Relaxed point defects in K5Ba3Hf4Bi4O24 (P-43m)

Each is one defect in a periodic cell, named by the atoms that it adds and removes. Nearby atoms may have rearranged, and its site needn't be the most stable one. Unless it was free, the lattice is the bulk crystal's, which may come from another functional.

One O vacancy (Ba6Bi8Hf8K10O47), relaxed in LDA:
79
Lattice="8.2349 8.2349 0 8.2349 0 8.2349 -16.4699 -16.4699 -16.4699" pbc="T T T"
O -10.332 -10.332 -16.452
Hf -14.426 -14.426 -14.612
O -10.31 -12.335 -14.413
Hf -10.278 -10.278 -14.424
O -8.248 -10.324 -14.376
O -12.419 -14.409 -14.272
O -6.145 -8.171 -14.205
K -12.285 -12.285 -12.359
O -10.301 -10.301 -12.372
K -8.302 -8.302 -12.361
O -6.15 -8.205 -10.54
O -4.155 -6.18 -10.473
Hf -10.265 -14.417 -10.295
O -8.245 -14.365 -10.333
O -6.162 -12.34 -10.262
Bi -10.286 -10.286 -10.292
O -8.214 -10.328 -10.328
Hf -6.189 -10.298 -10.297
O -4.134 -10.287 -10.285
O -2.098 -8.212 -10.321
O -2.078 -4.137 -10.294
Bi -6.19 -6.19 -10.158
K -8.27 -12.305 -8.271
O -6.134 -10.324 -8.254
O -2.09 -6.138 -8.256
K -4.081 -8.256 -8.194
O -6.141 -6.141 -8.184
Ba -4.084 -4.084 -8.189
O -2.097 -2.097 -8.225
K -0.04 -0.04 -8.179
Bi -6.178 -10.291 -6.178
O -4.1 -10.31 -6.178
O -4.128 -6.164 -6.19
Bi -2.043 -6.182 -6.175
O -2.054 -4.098 -6.188
O -0.012 -2.098 -6.155
Hf -2.04 -2.04 -6.206
Hf 2.05 2.05 -6.155
O -6.13 -8.217 -6.133
O -2.09 -8.248 -6.141
O 0.064 -6.145 -5.97
O 2.06 -4.185 -6.037
Ba -4.107 -8.244 -4.137
O -2.129 -6.155 -4.097
K -4.111 -4.111 -4.134
Ba -0.078 -4.032 -4.127
O -2.063 -2.063 -4.138
O 2.061 -2.035 -4.1
K 0.001 0.001 -4.135
O 2.087 2.087 -4.139
O 0.03 -6.15 -2.305
O 2.055 -4.155 -2.238
O -2.093 -8.214 -2.093
Hf -2.063 -6.189 -2.062
O 0.023 -2.098 -2.086
O 4.098 -2.078 -2.059
Hf 2.053 -2.03 -2.06
O 2.105 -0.01 -2.098
Bi 2.054 2.054 -2.103
Bi -2.045 -2.045 -2.046
O 4.129 2.073 -2.027
O 6.183 4.101 -2.05
O 2.097 -2.09 -0.021
K 4.165 -0.035 -0.036
O 2.066 2.066 -0.025
O 6.145 2.101 -0.019
Ba 4.167 4.167 -0.031
K 8.214 4.154 0.041
K 8.181 8.181 -0.046
O 2.071 -4.128 2.045
O 4.136 -2.054 2.047
O 6.137 -0.012 2.08
Bi 6.179 2.057 2.057
O 8.253 2.105 2.102
Bi 10.288 6.192 2.06
Ba 4.203 -0.078 4.108
O 6.2 2.061 4.135
Ba 8.225 4.128 4.098
O 10.315 6.106 4.138
